Relaxed point defects in Ga4Sb2SnTe (I-4)

Each is one defect in a periodic cell, named by the atoms that it adds and removes. Nearby atoms may have rearranged, and its site needn't be the most stable one. Unless it was free, the lattice is the bulk crystal's, which may come from another functional.

One Te vacancy (Ga24Sb12Sn6Te5, charge -2), loosely relaxed in r2SCAN:
47
Lattice="3.0943 -9.2829 -6.1403 3.0943 9.2829 -6.1403 9.2829 -3.0943 6.1403" pbc="T T T"
Sb 6.232 -3.026 -9.213
Ga 4.766 -4.617 -7.641
Ga 7.712 -1.547 -7.508
Ga 4.753 1.593 -7.532
Sn 6.431 -6.299 -6.447
Sb 9.377 -3.19 -6.248
Sb 3.104 -3.125 -6.149
Sn 6.231 0.054 -5.98
Sn 6.151 6.121 -6.017
Sb 9.105 2.99 -5.917
Sb 3.243 3.152 -5.928
Ga 4.756 -7.64 -4.806
Ga 7.752 -4.713 -4.774
Ga 13.845 -4.67 -4.761
Ga 10.78 -1.51 -4.728
Ga 4.561 -1.486 -4.635
Ga 4.967 4.532 -4.181
Ga 7.379 1.62 -4.117
Te 6.206 -9.282 -3.078
Sb 3.18 -6.203 -3.092
Sb 9.213 -6.207 -3.077
Te 6.185 -3.139 -3.073
Te 12.365 -3.054 -3.009
Sb 9.269 -0.009 -3.003
Te 12.378 3.043 -3.025
Sb 9.248 6.157 -3.027
Sb 3.156 0.027 -2.936
Ga 5.158 1.971 -2.275
Ga 7.297 4.298 -2.151
Ga 10.769 -10.806 -1.55
Ga 10.745 -4.701 -1.479
Ga 7.706 -7.692 -1.387
Ga 4.594 -4.68 -1.381
Ga 1.584 -1.562 -1.409
Ga 7.784 -1.541 -1.415
Ga 10.775 1.498 -1.331
Sb 6.094 0.118 -0.191
Sn 9.107 3.215 -0.185
Sb 12.361 -12.341 -0.014
Sn 9.283 -9.267 -0.003
Sn 9.278 -3.149 0.038
Ga 4.739 -1.584 1.389
Ga 7.648 1.632 1.363
Ga 10.876 -7.823 1.487
Ga 7.656 -4.61 1.485
Ga 10.914 -1.677 1.469
Te 9.307 0.038 2.974

One Te vacancy (Ga24Sb12Sn6Te5, charge -3, atomic moments summing to 0.6 μB), loosely relaxed in r2SCAN:
47
Lattice="3.0943 -9.2829 -6.1403 3.0943 9.2829 -6.1403 9.2829 -3.0943 6.1403" pbc="T T T"
Sb 6.275 -3.092 -9.212
Ga 4.77 -4.623 -7.613
Ga 7.7 -1.564 -7.493
Ga 4.733 1.568 -7.534
Sn 6.393 -6.319 -6.381
Sb 9.389 -3.196 -6.237
Sb 3.104 -3.102 -6.147
Sn 6.262 0.086 -5.977
Sb 9.143 2.991 -5.987
Sb 3.22 3.148 -5.969
Sn 6.135 6.114 -6.003
Ga 4.726 -7.636 -4.75
Ga 7.746 -4.702 -4.771
Ga 13.886 -4.725 -4.748
Ga 10.748 -1.486 -4.711
Ga 4.574 -1.446 -4.648
Ga 5.011 4.424 -4.202
Ga 7.302 1.813 -4.146
Te 6.216 -9.295 -3.063
Sb 3.151 -6.189 -3.066
Sb 9.251 -6.202 -3.109
Te 6.186 -3.116 -3.079
Sb 9.202 0.056 -3.071
Te 12.379 -3.062 -3.041
Te 12.377 3.059 -3.046
Sb 9.229 6.097 -3.005
Sb 3.168 0.06 -2.933
Ga 5.163 2.017 -2.17
Ga 7.248 4.197 -2.127
Ga 10.754 -10.85 -1.533
Ga 10.751 -4.684 -1.494
Ga 7.749 -7.676 -1.42
Ga 4.603 -4.65 -1.385
Ga 1.605 -1.547 -1.428
Ga 7.789 -1.506 -1.442
Ga 10.753 1.485 -1.38
Sb 6.094 0.091 -0.153
Sn 9.135 3.205 -0.182
Sb 12.372 -12.358 0.004
Sn 9.28 -9.278 -0.004
Sn 9.275 -3.125 0.017
Ga 4.743 -1.617 1.414
Ga 7.687 1.607 1.357
Ga 10.874 -7.816 1.479
Ga 7.651 -4.601 1.455
Ga 10.913 -1.667 1.462
Te 9.308 0.017 3.005

One Sb vacancy (Ga24Sb11Sn6Te6, charge -3), loosely relaxed in r2SCAN:
47
Lattice="3.0943 -9.2829 -6.1403 3.0943 9.2829 -6.1403 9.2829 -3.0943 6.1403" pbc="T T T"
Sb 6.125 -2.969 -9.363
Te 9.306 -0.047 -9.209
Ga 4.746 -4.582 -7.68
Ga 4.679 1.57 -7.662
Ga 7.646 -1.628 -7.627
Sn 12.559 -0.295 -6.212
Sn 6.136 -0.028 -6.16
Sn 6.03 -6.273 -6.095
Sb 9.241 -3.156 -6.13
Ga 4.332 -8.217 -4.996
Ga 14.334 -4.065 -4.995
Ga 7.688 -4.79 -4.683
Ga 10.794 -1.525 -4.667
Ga 7.741 1.47 -4.723
Ga 4.616 4.789 -4.741
Ga 4.527 -1.468 -4.642
Sb 3.131 -6.335 -3.238
Sb 9.306 -6.212 -3.058
Te 6.18 -3.081 -3.072
Te 12.343 -3.126 -3.066
Sb 9.28 0.032 -3.072
Te 6.206 3.128 -3.131
Sb 3.034 0.036 -2.965
Sb 9.324 6.14 -3.016
Ga 4.447 -4.659 -1.553
Ga 7.902 -7.87 -1.471
Ga 4.577 1.628 -1.475
Ga 10.78 1.618 -1.492
Ga 10.74 -4.642 -1.411
Ga 7.793 -1.489 -1.426
Ga 7.819 4.601 -1.427
Ga 1.167 -0.675 -0.97
Sb 6.191 -6.228 -0.075
Sn 2.94 -2.858 -0.111
Sb 12.383 0.025 -0.05
Sb 12.356 -6.225 -0.006
Sb 6.221 0.095 0.021
Sn 9.259 -3.076 0.067
Sn 9.497 3.264 0.114
Ga 10.796 -7.872 1.435
Ga 7.688 -4.659 1.479
Ga 4.71 -1.614 1.465
Ga 10.879 -1.55 1.493
Ga 7.866 1.668 1.474
Te 9.333 -6.18 3.053
Te 9.287 -0.047 3.132
Ga 8.091 -2.332 5.036

One Sb vacancy (Ga24Sb11Sn6Te6, charge +1), relaxed in r2SCAN:
47
Lattice="3.0943 -9.2829 -6.1403 3.0943 9.2829 -6.1403 9.2829 -3.0943 6.1403" pbc="T T T"
Sb 6.226 -3.114 -9.18
Te 9.309 -0.032 -9.151
Sb 6.134 3.139 -9.133
Ga 4.631 -4.639 -7.637
Ga 7.645 -1.56 -7.527
Ga 4.697 1.551 -7.549
Sn 6.214 -6.201 -6.268
Sb 9.257 -3.14 -6.143
Sn 6.151 -0.008 -6.074
Ga 7.728 -4.745 -4.651
Ga 10.83 -1.524 -4.724
Ga 7.776 1.504 -4.71
Ga 4.63 4.751 -4.75
Ga 4.575 -1.526 -4.643
Ga 4.873 -7.411 -4.402
Ga 13.673 -4.97 -4.442
Sb 9.294 -6.214 -3.062
Te 6.189 -3.093 -3.076
Sb 3.029 0.005 -3.074
Sb 9.321 0.012 -3.136
Te 6.201 3.131 -3.146
Te 12.355 -3.104 -3.027
Ga 4.619 1.509 -1.568
Ga 10.835 1.551 -1.571
Ga 7.839 -1.508 -1.496
Ga 7.767 4.716 -1.545
Ga 7.923 -7.83 -1.424
Ga 10.729 -4.678 -1.413
Ga 4.507 -4.525 -1.424
Ga 1.108 -1.013 -1.385
Sn 9.259 3.074 -0.159
Sn 9.523 -9.575 -0.071
Sb 6.187 -6.199 -0.067
Sn 2.881 -2.802 -0.06
Sb 6.222 0.039 -0.06
Sb 12.361 -6.215 -0.002
Sn 9.263 -3.078 0.02
Sb 12.371 0.038 -0.042
Ga 10.835 -7.851 1.423
Ga 7.669 -4.609 1.429
Ga 4.675 -1.554 1.413
Ga 10.879 -1.569 1.423
Ga 7.734 1.621 1.457
Te 9.303 -6.144 3.017
Sb 6.227 -3.072 3.047
Te 9.291 -0.052 3.052
Ga 8.182 -2.077 4.747

One Sb vacancy (Ga24Sb11Sn6Te6, charge -1), relaxed in r2SCAN:
47
Lattice="3.0943 -9.2829 -6.1403 3.0943 9.2829 -6.1403 9.2829 -3.0943 6.1403" pbc="T T T"
Sb 6.153 3.027 -9.259
Sb 6.204 -3.053 -9.167
Te 9.249 -0.073 -9.189
Ga 4.677 -4.672 -7.623
Ga 4.682 1.613 -7.552
Ga 7.708 -1.626 -7.509
Sn 12.543 -0.326 -6.213
Sn 5.879 -6.483 -6.095
Sn 6.164 -0.01 -6.118
Sb 3.129 3.189 -6.128
Sb 9.204 -3.24 -6.038
Ga 4.041 -8.266 -4.77
Ga 14.513 -4.171 -4.731
Ga 4.553 -1.518 -4.683
Ga 7.757 1.482 -4.675
Ga 4.663 4.815 -4.65
Ga 7.571 -4.928 -4.647
Ga 10.821 -1.584 -4.633
Te 6.172 -3.092 -3.08
Sb 3.043 0.008 -3.066
Sb 9.336 0.049 -3.071
Te 6.227 3.137 -3.065
Sb 9.29 -6.228 -3.048
Te 12.422 -3.09 -3.001
Ga 7.874 -7.882 -1.469
Ga 4.473 -4.612 -1.517
Ga 7.821 -1.475 -1.469
Ga 4.546 1.556 -1.491
Ga 10.836 1.641 -1.486
Ga 7.833 4.722 -1.45
Ga 10.754 -4.643 -1.441
Ga 1.098 -1 -1.378
Sb 6.165 -6.223 -0.076
Sn 2.932 -2.844 -0.092
Sb 12.333 -6.244 -0.023
Sn 9.27 -3.063 0.017
Sb 6.278 0.154 -0.029
Sn 9.597 3.412 0.028
Ga 10.805 -7.889 1.419
Ga 7.659 -4.614 1.41
Ga 4.693 -1.508 1.399
Ga 10.898 -1.547 1.429
Ga 7.901 1.809 1.425
Te 9.297 -6.161 2.976
Sb 6.209 -3.063 3.034
Te 9.295 -0.021 3.029
Ga 8.175 -2.076 4.722

One Sb vacancy (Ga24Sb11Sn6Te6, charge -2, atomic moments summing to 0.6 μB), loosely relaxed in r2SCAN:
47
Lattice="3.0943 -9.2829 -6.1403 3.0943 9.2829 -6.1403 9.2829 -3.0943 6.1403" pbc="T T T"
Sb 6.153 -3.015 -9.26
Te 9.273 -0.063 -9.197
Ga 4.716 -4.637 -7.639
Ga 7.674 -1.634 -7.568
Ga 4.686 1.603 -7.614
Sn 12.536 -0.292 -6.193
Sb 3.114 3.159 -6.16
Sn 5.955 -6.395 -6.091
Sb 9.219 -3.202 -6.084
Sn 6.152 -0.013 -6.142
Ga 4.15 -8.305 -4.923
Ga 14.442 -4.094 -4.878
Ga 7.625 -4.865 -4.668
Ga 4.546 -1.496 -4.668
Ga 7.743 1.484 -4.695
Ga 4.629 4.806 -4.686
Ga 10.796 -1.557 -4.646
Sb 3.119 -6.3 -3.185
Sb 9.297 -6.218 -3.052
Te 6.18 -3.085 -3.075
Sb 9.304 0.049 -3.071
Te 6.213 3.138 -3.092
Te 12.383 -3.101 -3.037
Sb 3.038 0.015 -3.018
Ga 7.881 -7.871 -1.474
Ga 4.467 -4.634 -1.533
Ga 4.562 1.583 -1.486
Ga 10.804 1.633 -1.489
Ga 10.753 -4.644 -1.43
Ga 7.815 -1.484 -1.45
Ga 7.827 4.667 -1.444
Ga 1.118 -0.857 -1.186
Sb 6.18 -6.221 -0.067
Sn 2.945 -2.859 -0.088
Sb 12.343 -6.239 -0.012
Sn 9.274 -3.07 0.041
Sb 6.257 0.123 -0.007
Sn 9.543 3.341 0.07
Ga 10.808 -7.877 1.448
Ga 7.687 -4.637 1.447
Ga 4.707 -1.552 1.435
Ga 10.892 -1.547 1.464
Ga 7.885 1.739 1.455
Te 9.32 -6.158 3.034
Sb 6.222 -3.104 3.074
Te 9.285 -0.045 3.09
Ga 8.132 -2.165 4.85

One Sb vacancy (Ga24Sb11Sn6Te6, charge -4, atomic moments summing to 0.6 μB), relaxed in r2SCAN:
47
Lattice="3.0943 -9.2829 -6.1403 3.0943 9.2829 -6.1403 9.2829 -3.0943 6.1403" pbc="T T T"
Sb 6.142 -2.996 -9.373
Ga 4.775 -4.58 -7.666
Ga 7.665 -1.617 -7.659
Ga 4.681 1.579 -7.686
Sn 6.147 -0.023 -6.187
Sn 6.016 -6.281 -6.065
Sb 9.266 -3.129 -6.146
Ga 4.17 -8.187 -5.112
Ga 14.434 -4.143 -5.098
Ga 7.702 -4.768 -4.716
Ga 10.813 -1.488 -4.68
Ga 7.736 1.471 -4.723
Ga 4.64 4.75 -4.738
Ga 4.525 -1.429 -4.644
Sb 3.134 -6.297 -3.243
Te 6.175 -9.3 -3.113
Sb 9.297 -6.197 -3.073
Te 6.182 -3.077 -3.08
Te 12.381 -3.125 -3.12
Sb 9.265 0.015 -3.072
Te 6.208 3.095 -3.103
Sb 2.994 -0.024 -2.92
Sb 9.385 6.202 -2.946
Ga 7.855 -7.846 -1.488
Ga 4.47 -4.678 -1.525
Ga 10.764 -4.619 -1.451
Ga 10.752 1.589 -1.469
Ga 7.784 -1.504 -1.421
Ga 4.542 1.591 -1.446
Ga 7.852 4.609 -1.428
Ga 11.298 -11.421 -1.042
Ga 1.041 -0.879 -0.931
Sn 9.436 -9.488 -0.088
Sn 2.997 -2.922 -0.096
Sb 6.198 -6.214 -0.05
Sb 12.367 -6.199 -0.018
Sb 12.379 -0.003 -0.038
Sb 6.197 0.057 0.038
Sn 9.269 -3.088 0.062
Sn 9.482 3.246 0.133
Ga 10.789 -7.827 1.445
Ga 7.685 -4.63 1.514
Ga 4.707 -1.662 1.514
Ga 10.882 -1.581 1.519
Ga 7.844 1.652 1.46
Te 9.311 -6.174 3.086
Te 9.299 -0.015 3.119

One Sn vacancy (Ga24Sb12Sn5Te6, charge -4), relaxed in r2SCAN:
47
Lattice="3.0943 -9.2829 -6.1403 3.0943 9.2829 -6.1403 9.2829 -3.0943 6.1403" pbc="T T T"
Te 9.29 -0.015 -9.187
Sb 6.189 -2.946 -9.068
Sb 6.17 3.003 -9.061
Ga 4.679 -4.567 -7.562
Ga 7.245 -1.087 -7.135
Ga 5.086 1.183 -7.105
Sb 9.169 -3.007 -6.172
Sb 3.146 3.09 -6.162
Sn 6.177 -6.189 -6.129
Sn 12.382 -0.014 -6.094
Sb 9.183 2.939 -6.094
Sn 6.203 6.16 -6.147
Sb 3.208 -2.994 -6.033
Ga 5.146 -0.976 -5.187
Ga 7.212 0.946 -5.205
Ga 7.784 -4.699 -4.665
Ga 13.926 -4.724 -4.654
Ga 4.627 -7.656 -4.614
Ga 10.793 -1.565 -4.636
Ga 4.528 4.788 -4.603
Sb 3.221 -0.017 -3.24
Sb 9.17 0.022 -3.227
Sb 9.305 -6.209 -3.064
Te 6.211 -3.102 -3.103
Te 6.156 3.098 -3.14
Sb 9.261 6.17 -3.077
Te 12.439 -3.101 -3.025
Ga 7.792 -7.723 -1.455
Ga 4.668 -4.69 -1.458
Ga 7.835 -1.562 -1.525
Ga 1.713 -1.496 -1.533
Ga 10.72 1.45 -1.507
Ga 4.547 1.56 -1.525
Ga 7.663 4.681 -1.457
Ga 10.764 -10.878 -1.431
Ga 10.83 -4.706 -1.447
Sb 6.197 -0.002 -0.072
Sn 9.27 3.113 -0.056
Sn 9.298 -3.113 -0.007
Sb 0.049 -0.026 -0.004
Ga 7.661 -4.644 1.402
Ga 4.657 -1.571 1.448
Ga 7.712 1.603 1.428
Ga 10.955 -7.826 1.492
Ga 10.878 -1.577 1.452
Te 9.305 -6.203 3.06
Te 9.27 0.003 3.078

One Sn vacancy (Ga24Sb12Sn5Te6, charge +2), relaxed in r2SCAN:
47
Lattice="3.0943 -9.2829 -6.1403 3.0943 9.2829 -6.1403 9.2829 -3.0943 6.1403" pbc="T T T"
Sb 6.181 -3.037 -9.246
Te 9.231 0.02 -9.218
Sb 6.195 3.003 -9.193
Ga 4.75 -4.635 -7.696
Ga 7.303 -1.202 -7.572
Ga 5.14 1.105 -7.508
Sn 6.192 -6.174 -6.189
Sb 9.114 -2.906 -6.182
Sb 3.301 2.89 -6.171
Ga 7.766 -4.671 -4.757
Ga 4.645 -7.648 -4.715
Ga 13.918 -4.697 -4.712
Ga 10.818 -1.476 -4.728
Ga 4.613 4.693 -4.725
Ga 4.245 -1.799 -4.409
Ga 8.111 1.801 -4.355
Sb 9.274 -6.163 -3.136
Te 6.189 -3.092 -3.095
Te 12.428 -3.106 -3.072
Te 6.17 3.128 -3.051
Sb 9.335 -0.081 -2.989
Sb 3.067 0.075 -3.024
Ga 10.805 -10.827 -1.501
Ga 7.796 -7.721 -1.548
Ga 4.501 -4.647 -1.511
Ga 10.761 -4.64 -1.541
Ga 7.753 4.755 -1.45
Ga 7.754 -1.552 -1.397
Ga 1.561 -1.519 -1.442
Ga 4.635 1.527 -1.415
Ga 10.897 1.461 -1.42
Sn 9.282 -9.273 -0.061
Sb 12.33 -6.272 -0.118
Sb 6.195 -6.159 -0.114
Sb 12.362 -12.344 -0.004
Sn 3.079 -3.072 -0.014
Sn 9.286 -3.143 -0.004
Sb 6.176 -0.016 0.043
Sn 9.284 3.087 -0.031
Ga 10.855 -1.604 1.416
Ga 7.723 1.609 1.444
Ga 10.83 -7.86 1.495
Ga 7.699 -4.6 1.49
Ga 4.634 -1.623 1.477
Te 9.309 0.009 3.013
Te 9.297 -6.208 3.059
Sb 6.184 -3.073 3.068

One Sn vacancy (Ga24Sb12Sn5Te6, charge -2), loosely relaxed in r2SCAN:
47
Lattice="3.0943 -9.2829 -6.1403 3.0943 9.2829 -6.1403 9.2829 -3.0943 6.1403" pbc="T T T"
Sb 6.163 -2.986 -9.088
Te 9.247 -0.015 -9.14
Sb 6.188 3.022 -9.081
Ga 4.646 -4.573 -7.578
Ga 7.089 -1.06 -7.205
Ga 5.201 1.147 -7.244
Sb 9.133 -2.964 -6.168
Sn 6.177 -6.178 -6.146
Sn 12.387 -0.005 -6.122
Sb 9.199 2.946 -6.071
Sb 3.196 3.027 -6.143
Sn 6.204 6.169 -6.133
Sb 3.185 -3.015 -6.003
Ga 5.118 -1.072 -5.076
Ga 7.259 1.027 -5.095
Ga 7.76 -4.676 -4.685
Ga 13.938 -4.717 -4.675
Ga 10.809 -1.537 -4.666
Ga 4.652 -7.651 -4.621
Ga 4.578 4.755 -4.61
Sb 3.21 -0.017 -3.206
Sb 9.19 0.008 -3.198
Sb 9.303 -6.19 -3.079
Te 6.209 -3.099 -3.077
Te 6.179 3.079 -3.123
Te 12.448 -3.118 -3.021
Ga 10.779 -10.876 -1.46
Ga 7.781 -7.695 -1.483
Ga 10.829 -4.713 -1.46
Ga 7.828 -1.554 -1.517
Ga 1.702 -1.498 -1.522
Ga 10.753 1.441 -1.542
Ga 4.558 1.555 -1.524
Ga 7.687 4.71 -1.503
Ga 4.667 -4.693 -1.448
Sn 9.3 -3.119 -0.003
Sb 0.051 -0.005 0.002
Sb 6.181 -0.008 -0.045
Sn 9.273 3.107 -0.033
Ga 7.671 -4.643 1.402
Ga 7.707 1.595 1.423
Ga 10.908 -7.821 1.487
Ga 4.632 -1.559 1.466
Ga 10.872 -1.596 1.455
Sb 6.175 -3.091 3.05
Te 9.298 -6.202 3.071
Te 9.272 0.005 3.066

One Sn vacancy (Ga24Sb12Sn5Te6, charge +1, atomic moments summing to 0.6 μB), relaxed in r2SCAN:
47
Lattice="3.0943 -9.2829 -6.1403 3.0943 9.2829 -6.1403 9.2829 -3.0943 6.1403" pbc="T T T"
Sb 6.187 -3.077 -9.199
Te 9.282 -0.013 -9.218
Sb 6.171 2.88 -9.066
Ga 4.667 -4.615 -7.646
Ga 7.377 -1.227 -7.552
Ga 5.067 0.915 -7.23
Sn 6.149 -6.168 -6.167
Sb 9.157 -2.951 -6.14
Sb 3.234 2.908 -6.132
Ga 4.576 -1.108 -5.056
Ga 4.634 -7.677 -4.67
Ga 13.949 -4.723 -4.679
Ga 7.697 -4.637 -4.716
Ga 10.854 -1.492 -4.689
Ga 4.614 4.691 -4.715
Ga 8.108 1.813 -4.376
Te 6.101 -2.978 -3.237
Sb 9.23 -6.165 -3.132
Sb 3.05 0.048 -3.117
Te 12.393 3.053 -3.073
Te 12.451 -3.161 -2.997
Sb 9.315 -0.089 -2.993
Te 6.157 3.119 -3.03
Ga 4.528 -4.612 -1.595
Ga 10.793 -10.869 -1.474
Ga 7.822 -7.751 -1.522
Ga 10.751 -4.724 -1.503
Ga 7.688 -1.621 -1.484
Ga 1.61 -1.529 -1.484
Ga 4.528 1.494 -1.449
Ga 10.869 1.46 -1.426
Ga 7.768 4.734 -1.441
Sb 6.205 -6.145 -0.142
Sn 9.332 -9.276 -0.008
Sb 12.377 -6.203 -0.005
Sn 3.097 -3.095 -0.025
Sn 9.281 -3.122 -0.036
Sb 0.015 -0.007 -0.006
Sb 6.156 -0.022 -0.017
Sn 9.283 3.078 0.007
Ga 7.667 1.602 1.431
Ga 7.725 -4.609 1.475
Ga 4.661 -1.632 1.455
Ga 10.779 -1.567 1.469
Ga 10.914 -7.882 1.553
Te 9.231 0.032 3.047
Sb 6.189 -3.098 3.062

One Sn vacancy (Ga24Sb12Sn5Te6, charge -3, atomic moments summing to 0.6 μB), relaxed in r2SCAN:
47
Lattice="3.0943 -9.2829 -6.1403 3.0943 9.2829 -6.1403 9.2829 -3.0943 6.1403" pbc="T T T"
Te 9.269 -0.016 -9.166
Sb 6.176 -2.97 -9.081
Sb 6.182 3.013 -9.079
Ga 4.66 -4.574 -7.576
Ga 7.124 -1.051 -7.163
Ga 5.166 1.145 -7.188
Sb 9.147 -2.981 -6.174
Sn 6.176 -6.182 -6.144
Sn 12.383 -0.007 -6.111
Sb 9.196 2.952 -6.088
Sb 3.176 3.054 -6.15
Sn 6.206 6.165 -6.138
Sb 3.19 -3.01 -6.026
Ga 5.114 -1.058 -5.094
Ga 7.256 1.014 -5.118
Ga 7.77 -4.685 -4.681
Ga 13.935 -4.723 -4.667
Ga 10.801 -1.551 -4.655
Ga 4.647 -7.655 -4.62
Ga 4.561 4.766 -4.604
Sb 3.21 -0.019 -3.214
Sb 9.184 0.012 -3.21
Sb 9.302 -6.196 -3.076
Te 6.21 -3.098 -3.092
Te 6.175 3.08 -3.134
Sb 9.268 6.182 -3.084
Te 12.446 -3.11 -3.029
Ga 7.786 -7.708 -1.472
Ga 4.662 -4.689 -1.454
Ga 10.829 -4.707 -1.458
Ga 7.829 -1.556 -1.518
Ga 1.703 -1.501 -1.522
Ga 10.739 1.442 -1.527
Ga 4.554 1.556 -1.523
Ga 7.678 4.698 -1.481
Ga 10.772 -10.875 -1.444
Sb 6.189 -0.004 -0.059
Sn 9.301 -3.114 -0.009
Sb 0.05 -0.014 -0.001
Sn 9.273 3.108 -0.044
Ga 7.668 -4.638 1.401
Ga 7.707 1.6 1.426
Ga 10.927 -7.822 1.49
Ga 4.647 -1.563 1.459
Ga 10.875 -1.589 1.456
Te 9.298 -6.202 3.065
Te 9.269 0.005 3.07

One Ga vacancy (Ga23Sb12Sn6Te6, charge -3), loosely relaxed in r2SCAN:
47
Lattice="3.0943 -9.2829 -6.1403 3.0943 9.2829 -6.1403 9.2829 -3.0943 6.1403" pbc="T T T"
Sb 6.192 -3.094 -9.189
Ga 4.804 1.672 -7.708
Ga 7.753 -1.538 -7.636
Ga 4.798 -4.681 -7.488
Sn 6.196 0.019 -6.195
Sb 3.116 3.078 -6.165
Sb 9.255 -3.135 -6.138
Sb 3.281 -9.085 -5.982
Sn 5.754 -6.488 -5.774
Ga 7.617 -4.819 -4.801
Ga 14.05 -4.643 -4.761
Ga 10.812 -1.497 -4.708
Ga 4.6 -1.433 -4.693
Ga 7.752 1.501 -4.696
Ga 4.621 4.719 -4.68
Sb 3.281 -6.284 -3.316
Te 6.206 -9.287 -3.119
Sb 9.246 -6.182 -3.096
Te 6.178 -3.078 -3.095
Te 12.412 -3.088 -3.094
Sb 9.278 0 -3.082
Te 6.185 3.09 -3.057
Sb 3.087 0.017 -3.026
Ga 7.775 -7.787 -1.495
Ga 4.487 -4.694 -1.543
Ga 10.766 -4.653 -1.492
Ga 7.756 -1.515 -1.463
Ga 10.77 1.531 -1.456
Ga 7.804 4.657 -1.46
Ga 10.839 -10.918 -1.395
Ga 1.529 -1.466 -1.384
Ga 4.437 1.655 -1.303
Sb 6.177 -6.186 -0.057
Sn 9.319 -9.277 -0.017
Sb 12.374 -6.166 -0.021
Sn 3.101 -3.082 -0.02
Sn 9.276 -3.086 -0.016
Sb 6.155 0.014 0
Sn 9.302 3.106 0.025
Ga 7.703 -4.604 1.446
Ga 10.898 -7.811 1.495
Ga 4.663 -1.617 1.515
Ga 10.858 -1.614 1.472
Ga 7.71 1.599 1.477
Te 9.283 -6.184 3.065
Sb 6.225 -3.104 3.085
Te 9.295 0.005 3.077

One interstitial Te atom (Ga24Sb12Sn6Te7, charge -2), loosely relaxed in r2SCAN:
49
Lattice="3.0943 -9.2829 -6.1403 3.0943 9.2829 -6.1403 9.2829 -3.0943 6.1403" pbc="T T T"
Sb 6.039 -3.275 -9.253
Te 8.389 0.237 -8.612
Ga 4.787 1.606 -7.62
Ga 7.333 -1.86 -7.506
Ga 4.818 -4.795 -7.434
Sb 9.268 -3.148 -6.248
Sb 3.119 3.098 -6.185
Sb 3.223 -3.106 -6.074
Sb 15.345 -3.137 -6.114
Sn 6.073 -0.082 -6.075
Sn 6.346 -6.43 -5.952
Ga 10.868 -1.472 -4.897
Ga 7.808 1.439 -4.803
Ga 13.818 -4.79 -4.691
Ga 4.635 4.7 -4.703
Ga 4.47 -7.748 -4.605
Ga 7.912 -4.771 -4.622
Ga 4.537 -1.453 -4.493
Te 8.092 -8.634 -3.686
Te 6.22 -3.186 -3.169
Sb 9.4 -0.04 -3.244
Te 6.175 3.02 -3.153
Sb 3.104 -6.068 -3.052
Te 12.485 -2.974 -3.122
Sb 9.332 6.102 -3.101
Sb 2.944 0.015 -3.022
Te 12.364 3.097 -3.033
Sb 9.701 -5.739 -2.945
Ga 8.027 -1.767 -1.786
Ga 10.764 -10.857 -1.518
Ga 4.651 1.36 -1.47
Ga 10.716 1.493 -1.465
Ga 7.784 4.565 -1.518
Ga 8.282 -7.333 -1.368
Ga 4.638 -4.624 -1.429
Ga 1.536 -1.516 -1.383
Ga 11.122 -4.391 -1.252
Sb 6.504 -0.215 -0.425
Sb 6.291 -6.175 -0.056
Sn 9.442 -9.205 -0.006
Sn 3.126 -3.035 0.029
Sn 9.348 -3.061 0.061
Sn 9.121 2.938 0.051
Ga 5.003 -1.69 1.226
Ga 7.767 -4.609 1.483
Ga 10.824 -1.492 1.495
Ga 10.882 -7.707 1.55
Ga 7.477 1.443 1.583
Te 9.302 0.011 3.134

One interstitial Te atom (Ga24Sb12Sn6Te7, charge -1, atomic moments summing to 0.5 μB), loosely relaxed in r2SCAN:
49
Lattice="3.0943 -9.2829 -6.1403 3.0943 9.2829 -6.1403 9.2829 -3.0943 6.1403" pbc="T T T"
Sb 6.066 -3.264 -9.258
Te 8.355 0.292 -8.6
Ga 4.767 1.629 -7.615
Ga 4.779 -4.795 -7.501
Ga 7.354 -1.853 -7.496
Sb 9.268 -3.136 -6.217
Sb 3.108 3.097 -6.17
Sb 3.214 -3.119 -6.109
Sb 15.377 -3.143 -6.13
Sn 6.076 -0.051 -6.08
Sn 6.286 -6.39 -5.991
Ga 10.87 -1.48 -4.852
Ga 7.809 1.453 -4.788
Ga 13.86 -4.784 -4.698
Ga 4.643 4.679 -4.695
Ga 4.421 -7.693 -4.632
Ga 7.852 -4.753 -4.635
Ga 4.562 -1.488 -4.53
Te 7.9 -8.712 -3.682
Sb 9.417 0.003 -3.226
Sb 3.081 -6.042 -3.054
Te 6.254 -3.132 -3.114
Te 12.497 -2.987 -3.131
Te 6.193 3.027 -3.13
Sb 9.35 6.092 -3.081
Sb 9.625 -5.845 -2.982
Sb 3.02 0.004 -3.012
Ga 8.069 -1.669 -1.708
Ga 10.785 -10.87 -1.514
Ga 10.755 1.525 -1.465
Ga 7.781 4.587 -1.502
Ga 4.651 -4.631 -1.434
Ga 11.103 -4.457 -1.35
Ga 1.579 -1.515 -1.389
Ga 4.664 1.41 -1.45
Ga 8.242 -7.417 -1.348
Sb 6.458 -0.185 -0.315
Sn 9.45 -9.248 0.007
Sb 6.296 -6.172 -0.041
Sn 3.123 -3.072 0.021
Sn 9.383 -3.105 0.029
Sn 9.165 2.977 0.03
Ga 4.973 -1.76 1.267
Ga 10.869 -7.696 1.529
Ga 7.779 -4.601 1.477
Ga 10.863 -1.551 1.492
Ga 7.541 1.483 1.544
Te 9.295 -6.163 3.099
Te 9.291 -0.024 3.088
